Relaxed structures: Pm-3m VIr3(111) on P63/mmc Er(0001)

3 cells of VIr3(111) on 7 of Er(0001), with [11-2] along [5-4-10]; the film is strained by +1.4% and +1.4% in the plane and −0.4% along its normal. The learned potential PET-MAD placed the film on the substrate, for up to three pairs of terminations. DFT then relaxed up to 6 Å on each side of the interface, with the rest of the substrate held and the rest of the film rigid, and the same atoms of each slab alone.

The interface (35 Er, 54 Ir and 18 V atoms), relaxed in r2SCAN+rVV10:
107
Lattice="-1.7842 9.2712 0 -7.1369 -6.1808 0 0 0 38.4" pbc="T T F"
Er -7.136 -2.074 6.81
Er -3.568 -2.074 6.81
Er -5.352 1.017 6.81
Er -1.784 1.017 6.81
Er -7.136 4.107 6.81
Er -3.568 4.107 6.81
Er -1.784 7.198 6.81
Er -7.136 -4.123 9.583
Er -5.352 -1.033 9.583
Er -1.784 -1.033 9.583
Er -7.136 2.058 9.583
Er -3.568 2.058 9.583
Er -5.352 5.148 9.583
Er -1.784 5.148 9.583
Er -7.137 -2.06 12.471
Er -3.568 -2.06 12.471
Er -5.353 1.03 12.471
Er -1.784 1.03 12.471
Er -7.137 4.121 12.471
Er -3.568 4.121 12.471
Er -1.784 7.211 12.471
Er -7.125 -4.096 15.188
Er -1.783 -1.009 15.194
Er -7.137 2.078 15.19
Er -5.344 -1.009 15.276
Er -3.552 2.102 15.252
Er -5.333 5.147 15.265
Er -1.798 5.169 15.257
Er -7.073 -2.127 18.149
Er -3.492 -2.026 18.148
Er -5.358 1.085 18.149
Er -1.755 0.978 18.197
Er -7.13 4.133 18.205
Er -3.532 4.129 18.16
Er -1.69 7.256 18.197
Ir -6.082 -3.567 20.447
Ir -2.519 -0.529 20.457
Ir -6.986 1.054 20.46
Ir -4.24 1.595 20.55
Ir -7.93 -1.509 20.593
V -5.222 -1.011 20.644
Ir -1.623 2.158 20.591
Ir -5.997 3.577 20.577
Ir -5.175 6.13 20.587
Ir -2.596 6.646 20.608
V -8.787 3.098 20.689
V -3.419 4.13 20.868
V -7.538 -3.071 22.629
V -5.796 2.042 22.604
V -4.026 7.245 22.63
Ir -4.912 -2.557 22.716
Ir -6.665 -0.484 22.72
Ir -4.004 -0.001 22.713
Ir -1.321 0.529 22.723
Ir -8.471 1.568 22.729
Ir -7.577 4.128 22.709
Ir -3.111 2.566 22.807
Ir -4.921 4.657 22.818
Ir -2.197 5.172 22.824
Ir -7.27 -4.625 24.912
Ir -6.382 -2.049 24.916
Ir -3.706 -1.534 24.915
Ir -5.482 0.527 24.914
Ir -7.27 2.59 24.912
Ir -4.6 3.097 24.942
Ir -1.914 3.61 24.94
Ir -3.702 5.682 24.946
Ir -2.81 8.253 24.917
V -8.167 0.02 25.004
V -2.818 1.034 25.003
V -6.393 5.168 25.001
V -5.186 -1.019 27.049
V -8.755 3.101 27.049
V -3.402 4.131 27.049
Ir -6.078 -3.595 27.106
Ir -7.868 -1.527 27.106
Ir -2.516 -0.497 27.106
Ir -6.978 1.04 27.106
Ir -4.294 1.556 27.106
Ir -1.625 2.07 27.106
Ir -6.084 3.624 27.106
Ir -5.194 6.19 27.106
Ir -2.51 6.706 27.106
Ir -4.893 -2.558 29.295
Ir -6.674 -0.505 29.296
Ir -4.007 0.008 29.294
Ir -1.321 0.525 29.296
Ir -8.462 1.562 29.295
Ir -3.109 2.592 29.295
Ir -7.575 4.129 29.294
Ir -4.89 4.645 29.296
Ir -2.223 5.159 29.294
V -7.574 -3.08 29.382
V -5.79 2.071 29.382
V -4.006 7.221 29.382
V -8.161 0.008 31.346
V -2.809 1.038 31.346
V -6.377 5.158 31.346
Ir -7.281 -4.584 31.411
Ir -6.407 -2.079 31.411
Ir -3.662 -1.547 31.41
Ir -5.497 0.567 31.411
Ir -7.23 2.573 31.41
Ir -4.623 3.071 31.411
Ir -1.878 3.603 31.41
Ir -3.712 5.718 31.411
Ir -2.839 8.222 31.411

The strained slab of Pm-3m VIr3(111) alone (54 Ir and 18 V atoms), relaxed in r2SCAN+rVV10:
72
Lattice="-1.7842 9.2712 0 -7.1369 -6.1808 0 0 0 24" pbc="T T F"
Ir -6.128 -3.566 6.616
Ir -7.856 -1.568 6.606
Ir -2.503 -0.538 6.606
Ir -6.936 1.085 6.606
Ir -4.344 1.585 6.616
Ir -1.584 2.115 6.606
Ir -6.072 3.582 6.606
Ir -5.152 6.236 6.606
Ir -2.559 6.735 6.616
V -5.183 -1.009 6.671
V -8.752 3.112 6.671
V -3.399 4.142 6.671
V -7.591 -3.059 8.622
V -5.807 2.092 8.622
V -4.023 7.242 8.622
Ir -4.881 -2.544 8.723
Ir -6.663 -0.496 8.728
Ir -3.996 0.011 8.722
Ir -1.311 0.534 8.728
Ir -8.45 1.576 8.723
Ir -3.097 2.606 8.723
Ir -7.564 4.132 8.722
Ir -4.879 4.655 8.728
Ir -2.212 5.162 8.722
Ir -7.257 -4.619 10.908
Ir -6.364 -2.04 10.908
Ir -3.696 -1.524 10.912
Ir -5.473 0.532 10.908
Ir -7.265 2.597 10.912
Ir -4.58 3.111 10.908
Ir -1.912 3.627 10.912
Ir -3.689 5.683 10.908
Ir -2.796 8.261 10.908
V -8.165 0.024 10.973
V -2.812 1.054 10.973
V -6.381 5.175 10.973
V -5.174 -1.012 13.036
V -8.743 3.109 13.036
V -3.39 4.139 13.036
Ir -6.066 -3.588 13.092
Ir -7.856 -1.519 13.092
Ir -2.503 -0.489 13.092
Ir -6.966 1.047 13.093
Ir -4.282 1.563 13.092
Ir -1.613 2.077 13.093
Ir -6.072 3.631 13.092
Ir -5.182 6.198 13.093
Ir -2.498 6.714 13.092
Ir -4.881 -2.551 15.281
Ir -6.662 -0.498 15.283
Ir -3.995 0.016 15.28
Ir -1.309 0.532 15.283
Ir -8.45 1.57 15.281
Ir -3.097 2.6 15.281
Ir -7.563 4.136 15.28
Ir -4.878 4.653 15.283
Ir -2.211 5.166 15.28
V -7.562 -3.073 15.369
V -5.778 2.078 15.369
V -3.993 7.229 15.369
V -8.149 0.015 17.332
V -2.796 1.045 17.332
V -6.365 5.165 17.332
Ir -7.269 -4.576 17.398
Ir -6.395 -2.072 17.397
Ir -3.65 -1.54 17.396
Ir -5.484 0.574 17.398
Ir -7.218 2.58 17.396
Ir -4.611 3.079 17.397
Ir -1.866 3.611 17.396
Ir -3.7 5.725 17.398
Ir -2.827 8.229 17.397
